Relaxed structures: amorphous Hf45Y31Zr24 oxide

A learned potential made each cell by melting and quenching, and DFT then relaxed it at 0 K.

A cell of the glass, with its volume free (Hf16O63Y10Zr8), relaxed in r2SCAN+rVV10:
97
Lattice="10.7857 0 0 0 10.7857 0 0 0 10.7857" pbc="T T T"
O 2.205 4.79 0.042
Y 5.926 7.1 0.106
Hf 2.711 2.54 0.339
O 8.286 2.534 0.35
O 5.499 0.113 0.44
O 0.48 6.828 0.592
O 2.008 8.793 0.732
Zr 3.654 10.12 0.691
O 10.111 0.18 0.777
Y 7.709 0.459 0.792
O 0.665 2.903 1.094
Zr 7.769 4.257 1.097
O 8.005 6.725 1.08
O 4.127 6.346 1.167
Hf 0.087 9 1.239
O 2.258 0.835 1.487
Y 0.356 5.011 1.803
O 3.918 3.02 1.89
Hf 0.254 1.247 2.204
O 5.972 8.035 2.248
O 8.131 9.816 2.329
O 6.176 4.169 2.459
Hf 4.17 4.873 2.498
O 9.19 4.328 2.599
O 9.975 7.8 2.62
O 3.833 9.759 2.673
O 6.873 1.294 2.77
O 2.216 5.174 2.932
Hf 7.932 7.872 2.86
O 0.562 10.094 2.907
O 9.552 1.31 3.646
Hf 5.738 2.522 3.752
Zr 4.724 8.445 3.801
O 1.298 1.926 4.002
O 7.328 6.309 4.046
O 1.974 8.111 3.996
Y 2.366 10.623 4.06
Zr 7.89 0.053 4.181
O 4.207 6.478 4.25
O 4.331 3.961 4.45
Hf 8.795 4.957 4.42
O 0.02 5.711 4.371
O 4.054 1.402 4.598
Zr 2.04 6.268 4.61
O 6.091 9.789 4.551
Y 10.644 8.612 4.712
O 8.496 8.91 4.656
O 7.136 3.739 4.882
Zr 10.679 1.632 5.441
O 6.501 1.464 5.473
O 3.74 9.408 5.483
Y 5.735 5.428 5.598
O 0.629 10.533 5.61
Hf 3.183 2.901 5.847
O 9.624 3.628 5.854
Hf 5.033 0.042 6.002
O 8.925 6.257 6.046
O 8.769 0.769 6.096
O 1.989 4.863 6.209
O 0.813 7.386 6.398
O 1.461 2.175 6.711
Hf 7.736 2.792 6.723
O 5.975 7.354 6.686
Zr 10.707 5.45 6.778
O 4.306 4.035 7.073
O 3.801 1.315 7.181
Zr 7.92 7.445 7.308
O 9.296 9.002 7.299
O 7.075 4.748 7.358
O 5.404 9.97 7.748
Y 4.091 8.142 7.981
O 2.29 9.494 7.994
Hf 9.027 0.102 8.072
O 9.161 2.163 8.107
Hf 2.025 0.755 8.207
O 6.445 2.441 8.188
Hf 0.497 8.508 8.19
O 9.908 6.71 8.307
O 0.3 4.426 8.377
O 0.16 10.743 8.54
Y 2.482 4.556 8.602
Hf 5.613 4.284 8.794
O 1.943 7.03 8.862
O 4.427 6.001 8.972
Y 5.38 0.868 9.169
O 7.55 7.369 9.283
O 7.613 0.033 9.394
O 1.574 2.407 9.368
O 4.217 3.107 9.733
Y 10.244 2.98 9.815
O 3.227 0.595 9.884
O 10.203 8.655 10.045
Hf 9.344 6.794 10.238
O 4.185 8.438 10.214
O 6.512 4.94 10.456
O 9.542 4.849 10.751
Hf 2.521 6.912 10.778

A cell of the glass, with its volume free (Hf15O66Y12Zr9), relaxed in r2SCAN+rVV10:
102
Lattice="11.02 0 0 0 11.02 0 0 0 11.02" pbc="T T T"
O 5.403 6.488 0.007
O 3.322 8.29 0.031
O 8.087 4.228 0.259
O 4.488 0.372 0.404
Y 1.095 8.536 0.379
O 8.891 10.29 0.389
O 1.076 10.791 0.378
O 7.01 1.036 0.461
Hf 2.59 0.995 0.644
O 10.01 1.744 0.569
Zr 9.789 6.038 0.756
O 6.517 9.057 0.794
O 2.238 2.854 1.165
O 5.473 3.025 1.294
O 10.122 7.985 1.252
O 0.507 5.755 1.781
O 7.989 6.659 1.815
Y 4.64 7.668 1.774
Zr 8.33 8.768 1.845
Y 0.231 3.431 1.891
Hf 8.972 0.726 2.089
Hf 7.271 3.717 2.072
Y 5.534 0.583 2.325
O 2.159 8.412 2.407
O 2.815 0.538 2.566
Y 3.707 3.598 2.7
O 9.163 4.558 2.651
O 9.766 10.095 2.866
O 3.753 5.866 3.008
O 7.277 10.488 3.007
O 7.747 2.108 3.079
O 10.265 1.842 3.236
O 1.644 3.964 3.513
O 6.477 4.878 3.478
Y 1.553 6.442 3.496
O 4.592 9.897 3.553
Zr 2.535 9.885 3.673
O 4.943 2.033 3.786
Hf 8.248 6.164 3.842
O 5.542 7.552 3.752
O 8.045 8.213 3.83
O 10.196 6.877 4.405
Zr 6.308 9.282 4.597
Hf 5.052 5.833 4.773
Y 9.835 9.095 4.849
O 0.865 10.363 4.769
Zr 9.291 2.571 4.856
O 3.843 3.937 4.994
O 2.417 8.243 5.062
O 8.641 4.67 5.32
Hf 1.871 3.641 5.475
O 10.855 3.581 5.492
O 1.577 5.696 5.621
O 6.896 6.599 5.62
Hf 5.453 2.298 5.654
O 5.805 0.289 5.969
O 9.775 0.882 6.015
O 7.519 2.346 6.038
O 1.652 1.774 6.147
O 7.901 9.469 6.063
O 5.812 4.302 6.289
Y 10.503 5.622 6.259
O 5.429 8.767 6.391
O 4.053 6.258 6.473
Zr 0.578 11 6.597
Hf 2.42 7.324 6.772
Hf 7.508 5.04 6.924
O 10.633 9.236 6.983
Y 7.894 0.436 7.146
O 4.236 2.214 7.295
O 8.775 6.83 7.313
Hf 7.005 8.084 7.452
Y 4.529 10.389 7.638
O 2.374 10.936 7.665
O 2.096 3.918 7.765
O 0.629 6.852 7.782
Y 4.288 4.507 7.931
O 3.258 8.52 8.117
Hf 2.308 1.897 8.159
O 10.494 4.475 8.181
O 6.164 6.297 8.296
O 7.831 4.159 8.643
Hf 10.002 7.892 8.729
O 8.247 9.201 8.73
O 6.079 0.57 8.94
O 0.447 1.472 8.941
O 5.745 8.931 9.032
O 8.829 0.909 9.109
O 2.995 5.971 9.117
Hf 0.974 5.234 9.211
Y 9.466 3.103 9.605
Hf 4.276 7.518 9.563
O 10.929 9.385 9.646
O 5.475 3.899 9.68
O 3.355 1.938 9.871
O 8.62 6.704 10.039
Zr 6.93 5.473 10.106
Hf 10.417 0.203 10.205
O 0.176 6.837 10.204
Zr 7.097 10.257 10.254
Zr 5.429 2.002 10.379
O 10.949 4.301 10.75

A cell of the glass, with its volume free (Hf16O63Y10Zr8), relaxed in r2SCAN+rVV10:
97
Lattice="10.8081 0 0 0 10.8081 0 0 0 10.8081" pbc="T T T"
Y 2.126 10.278 0.003
O 0.205 9.212 0.128
Zr 5.378 5.244 0.352
O 6.071 3.291 0.545
Zr 2.289 5.465 0.549
Zr 4.482 2.059 0.722
O 1.092 3.656 0.679
Y 9.8 4.922 0.859
O 0.685 6.363 1.144
Hf 7.533 7.592 1.145
O 4.235 10.68 1.195
O 9.195 2.718 1.294
O 2.097 0.949 1.522
O 5.973 8.872 1.757
O 3.85 5.35 1.911
O 6.413 6.046 1.89
Y 10.528 8.171 1.989
O 8.891 6.401 2.262
O 8.468 9.006 2.454
Y 0.9 2.329 2.555
O 7.179 1.051 2.683
O 4.292 2.714 2.675
O 1.57 9.341 2.754
Hf 3.218 10.602 3.039
Hf 8.621 2.412 3.217
O 10.076 3.993 3.326
Hf 6.847 9.911 3.306
O 10.098 0.995 3.596
O 7.086 3.657 3.635
O 1.881 3.95 3.699
Hf 3.771 4.616 3.741
O 0.406 7.091 3.73
O 3.774 8.635 3.718
O 5.042 0.043 3.908
Y 7.585 5.71 3.941
O 2.286 1.219 4.195
Y 5.617 2.059 4.221
Zr 0.428 5.263 4.469
O 2.921 6.283 4.507
Hf 1.917 8.175 4.471
O 6.482 8.262 4.669
O 5.457 5.507 4.93
O 7.585 10.716 5.133
Hf 4.657 7.452 5.255
Zr 9.973 10.69 5.291
O 8.507 2.364 5.441
O 4.059 3.326 5.367
O 9.395 5.666 5.399
O 9.059 8.643 5.546
O 0.8 9.557 5.508
Zr 2.178 2.228 5.962
O 3.222 8.503 6.121
O 0.899 4.161 6.227
O 0.969 6.784 6.226
O 0.255 1.357 6.387
Hf 7.238 9.023 6.516
Hf 7.526 1.298 6.816
Hf 9.917 7.326 6.809
O 2.977 0.659 6.862
Hf 5.365 4.434 6.885
O 5.799 2.391 6.998
Y 9.491 3.92 6.97
O 3.914 5.911 7.021
O 7.311 4.898 7.053
O 5.69 7.778 7.097
O 9.038 10.72 7.203
Hf 2.011 5.537 7.508
Y 1.882 9.407 7.501
O 6.313 10.553 7.476
O 2.905 3.393 7.776
O 8.194 7.963 8.005
O 9.65 5.773 8.105
O 10.685 8.686 8.113
Y 4.58 0.889 8.217
O 8.454 2.321 8.254
Hf 10.334 1.072 8.396
O 2.433 7.406 8.427
Hf 4.399 7.252 8.706
O 0.13 2.925 8.768
O 5.531 5.228 8.841
Zr 7.66 6.015 8.869
O 1.205 0.221 8.988
O 4.178 9.36 9.325
O 1.671 5.072 9.396
Hf 1.975 3.014 9.586
Hf 9.443 9.082 9.699
O 9.287 0.362 9.922
O 3.26 1.415 9.925
O 5.912 0.925 10.232
O 8.1 4.6 10.198
O 6.284 7.106 10.213
Y 7.855 2.225 10.472
O 3.804 6.568 10.52
O 9.046 7.223 10.574
O 7.572 9.343 10.561
O 3.634 3.791 10.717
Zr 5.659 9.757 10.754

A cell of the glass, with its volume free (Hf16O66Y12Zr8), relaxed in r2SCAN+rVV10:
102
Lattice="10.961 0 0 0 10.961 0 0 0 10.961" pbc="T T T"
Y 8.781 0.278 0.147
Zr 2.908 1.635 0.161
Y 2.746 7.296 0.167
O 0.913 8.723 0.299
O 7.095 3.618 0.41
Hf 9.953 8.201 0.428
O 4.497 0.103 0.473
O 6.824 6.189 0.527
O 4.541 2.803 0.605
O 6.978 1.07 1.021
O 1.569 2.858 1.146
O 1.719 0.311 1.218
O 10.182 4.518 1.241
O 8.031 8.849 1.161
Zr 5.286 4.574 1.311
O 1.49 5.764 1.273
O 9.512 1.845 1.419
Hf 6.332 7.783 1.805
O 10.227 10.01 1.885
O 2.791 8.321 2.048
Hf 7.837 2.711 2.131
Hf 5.559 0.076 2.235
O 10.162 7.373 2.294
Hf 1.292 9.664 2.265
Y 0.363 1.83 2.63
O 4.998 6.383 2.621
O 5.18 9.142 2.74
O 6.938 4.468 2.763
Zr 0.075 5.577 2.806
O 3.946 0.762 3.172
Hf 8.913 9.159 3.202
O 6.392 1.806 3.301
O 4.333 3.893 3.28
O 7.351 10.441 3.255
O 7.576 7.53 3.501
Zr 3.252 7.456 3.847
O 1.091 0.183 3.919
O 0.662 3.649 3.919
O 1.703 6.214 3.945
O 8.885 2.447 4.002
Hf 5.8 5.179 4.282
O 1.772 8.926 4.257
Hf 4.641 2.254 4.422
O 9.602 5.288 4.426
O 9.458 10.772 4.486
Zr 7.738 0.84 4.714
O 10.075 8.378 4.781
Y 3.227 10.571 5.023
O 4.175 5.997 5.121
Zr 8.689 6.91 5.31
O 5.595 0.47 5.37
O 5.911 3.493 5.399
Hf 10.131 3.486 5.424
Y 2.301 4.661 5.401
Zr 0.115 10.062 5.528
O 3.088 1.769 5.582
O 3.828 8.449 5.628
O 6.891 5.917 5.871
O 7.706 8.546 6.225
O 0.032 1.743 6.263
O 0.403 4.509 6.633
O 7.939 0.542 6.732
Y 5.749 7.787 6.663
O 1.89 10.197 6.835
O 8.78 3.114 6.897
O 2.161 6.239 7.095
O 9.561 6.633 7.09
O 3.18 3.739 7.178
Y 6.818 4.026 7.337
Zr 6.071 0.262 7.393
O 10.117 10.284 7.359
Hf 2.7 8.183 7.453
Y 2.067 1.873 7.666
O 4.657 9.704 7.656
Hf 9.604 1.36 7.815
O 5.735 2.08 7.913
O 0.691 8.085 8.012
Hf 0.263 5.982 8.069
O 4.349 6.841 8.241
Y 8.853 8.439 8.186
Hf 3.407 4.917 8.694
O 6.72 8.071 8.698
O 7.534 5.514 8.821
O 0.307 1.202 8.977
O 5.331 4.44 8.989
Y 0.869 10.035 9.199
O 3.064 0.559 9.339
O 8.407 1.719 9.445
O 10.572 4.433 9.369
O 2.846 8.802 9.392
O 6.338 10.844 9.421
O 1.762 5.867 9.619
O 2.423 3.272 9.694
Hf 5.935 6.474 9.653
Hf 4.609 9.842 9.802
O 9.732 6.919 9.923
O 9.694 9.655 9.935
Y 6.143 2.07 10.103
Y 8.732 4.935 10.481
Hf 0.974 4.351 10.891
O 4.224 5.621 10.866
O 5.106 8.218 10.959

A cell of the glass, with its volume free (Hf16O65Y10Zr9), relaxed in r2SCAN+rVV10:
100
Lattice="10.8534 0 0 0 10.8534 0 0 0 10.8534" pbc="T T T"
O 3.85 0.592 0.077
O 1.519 2.625 0.077
Zr 0.185 0.959 0.173
Y 9.899 8.023 0.194
Zr 4.454 5.376 0.407
O 2.42 6.158 0.51
O 2.808 9.152 0.581
Y 8.348 4.661 0.686
O 4.882 7.441 0.703
O 9.969 10.118 0.949
Zr 0.862 4.42 0.991
O 7.667 8.31 1.025
O 7.368 2.557 1.115
O 4.329 3.509 1.131
O 6.529 5.636 1.264
O 10.098 3.312 1.529
O 10.068 5.949 1.464
Y 7.788 10.491 1.675
O 1.399 0.491 1.802
Hf 3.448 10.728 1.897
Zr 2.801 7.758 1.971
O 0.54 8.062 1.951
O 5.789 0.405 2.374
Y 5.754 2.59 2.741
O 1.856 4.433 2.667
Y 6.194 7.333 2.745
O 4.518 9.086 2.757
O 9.448 0.761 2.863
Hf 0.185 10.055 2.867
O 3.982 6.456 3.034
O 3.608 1.41 3.164
Hf 10.254 6.89 3.308
O 2.176 9.346 3.257
Hf 9.592 2.656 3.393
O 7.243 9.41 3.564
O 7.712 3.395 3.758
O 8.261 6.882 3.795
O 9.731 8.827 3.835
Zr 2.623 2.997 3.908
O 4.484 3.797 4.012
O 0.6 2.568 4.159
Hf 5.476 10.181 4.207
O 9.866 4.968 4.312
O 6.151 5.737 4.32
O 0.911 7.148 4.651
Hf 4.245 5.615 4.905
O 0.663 10.545 4.871
Hf 7.879 5.119 4.998
O 5.96 1.159 5.101
Hf 8.188 8.585 5.245
Zr 2.097 8.987 5.324
O 9.401 1.924 5.364
O 3.799 10.153 5.412
O 2.561 4.502 5.453
O 6.015 8.577 5.522
O 3.431 7.464 5.689
O 2.528 1.924 5.84
Zr 0.498 1.423 5.932
Y 0.565 5.34 5.892
Hf 7.622 1.654 6.102
O 7.878 6.782 6.362
O 7.857 10.336 6.402
O 7.558 3.705 6.49
O 9.863 8.416 6.664
Y 4.296 1.012 6.786
O 5.127 5.932 6.835
O 4.602 3.212 6.935
O 0.671 3.243 7.093
Zr 4.82 7.871 7.157
O 1.8 9.596 7.281
Hf 2.714 3.616 7.423
O 10.331 0.673 7.507
O 9.877 5.459 7.483
O 1.964 5.569 7.573
O 7.113 1.368 8.003
Hf 8.973 7.119 8.009
Y 6.073 4.269 8.093
Hf 10.773 9.716 8.06
O 5.029 10.055 8.062
Zr 7.149 10.121 8.397
O 2.955 1.736 8.494
O 6.662 8.04 8.505
Y 10.061 3.594 8.666
O 3.406 7.748 8.777
O 8.973 9.148 9.023
O 0.303 7.705 9.157
Hf 1.877 6.404 9.294
Y 3.063 9.913 9.392
O 7.977 3.867 9.451
O 3.28 4.421 9.479
O 5.494 2.675 9.639
O 5.645 5.713 9.687
O 0.913 10.538 9.708
O 0.384 4.976 9.905
O 9.493 1.793 10.034
O 8.466 6.524 9.978
Hf 7.348 1.987 10.08
Hf 3.584 2.472 10.304
O 7.119 10.813 10.315
Hf 6.6 7.326 10.433

A cell of the glass, with its volume free (Hf16O66Y12Zr8), relaxed in r2SCAN+rVV10:
102
Lattice="10.8001 0 0 0 10.8001 0 0 0 10.8001" pbc="T T T"
O 8.857 3.757 0.065
Hf 8.438 5.914 0.249
O 9.312 10.21 0.215
O 10.46 5.842 0.352
Y 1.465 1.958 0.486
Y 7.339 9.209 0.561
O 3.904 2.848 0.73
Zr 1.451 6.66 0.708
Hf 5.716 4.114 0.892
O 3.094 8.163 0.872
O 3.855 10.733 0.921
O 6.787 2.276 0.969
O 1 10.532 1.009
O 4.448 5.786 1.134
O 9.931 1.7 1.277
O 8.432 7.329 1.791
O 7.496 4.784 2.033
O 6.017 8.18 1.983
Zr 8.513 2.951 2.145
O 1.957 5.157 2.123
Hf 10.112 10.723 2.181
O 0.645 7.666 2.369
Y 4.265 9.218 2.578
O 8.204 9.949 2.63
Y 4.324 1.845 2.659
O 1.862 1.986 2.722
O 10.08 4.059 2.82
O 5.052 3.941 2.912
O 5.687 0.218 3.006
Y 9.883 6.283 3.101
Hf 3.78 5.593 3.15
Hf 1.181 3.791 3.383
O 3.077 7.422 3.573
Zr 7.326 8.135 3.619
O 9.379 1.335 3.731
O 7.183 2.491 3.726
O 0.455 10.2 3.847
Zr 7.306 0.489 4.203
Hf 1.394 8.374 4.159
O 2.992 9.925 4.305
O 8.013 6.393 4.403
Y 6.769 4.505 4.46
O 2.708 4.543 4.572
O 5.189 6.022 4.602
O 5.616 8.877 4.562
O 3.565 1.923 4.684
O 10.159 7.851 4.695
Zr 1.808 0.771 4.81
O 0.236 5.254 4.91
O 0.864 2.652 5.044
O 8.155 9.462 5.118
Hf 9.638 2.363 5.674
O 5.765 0.752 5.777
O 8.534 4.016 5.803
Zr 4.513 9.741 5.983
O 8.243 1.07 6.13
Hf 9.949 9.449 6.06
O 1.131 8.647 6.166
O 0.161 0.534 6.28
Hf 1.431 4.41 6.348
Y 9.343 6.04 6.397
Hf 4.339 2.211 6.494
O 2.894 0.435 6.6
O 5.5 3.975 6.635
Zr 4.756 6.213 6.573
O 3.828 7.979 6.619
O 2.914 5.552 7.124
O 6.872 6.528 7.07
O 0.003 3.049 7.278
O 6.155 9.481 7.322
O 2.635 2.919 7.459
O 9.46 8.036 7.479
O 0.423 5.665 7.629
Hf 6.963 0.6 7.664
Hf 1.239 1.218 8.031
Y 1.941 7.561 7.959
O 5.055 1.256 8.086
Hf 7.366 8.142 8.172
O 8.696 10.216 8.171
O 7.598 2.53 8.41
Hf 6.744 4.46 8.474
O 4.94 5.866 8.637
O 0.914 10.06 8.619
O 8.579 5.346 8.686
Y 10.408 4.148 9.247
Y 3.317 4.271 9.219
O 3.481 8.689 9.178
Hf 10.038 9.21 9.449
O 10.707 1.73 9.464
O 2.605 0.954 9.619
O 5.367 3.476 9.657
O 6.833 0.166 9.847
O 2.641 6.255 9.844
O 6.132 8.201 9.763
O 8.58 7.827 9.944
O 0.835 8.143 10.131
Y 4.938 1.264 10.247
Y 8.584 1.55 10.188
O 1.493 3.814 10.203
Zr 4.495 7.183 10.303
O 6.608 5.472 10.394
Hf 2.372 9.777 10.473
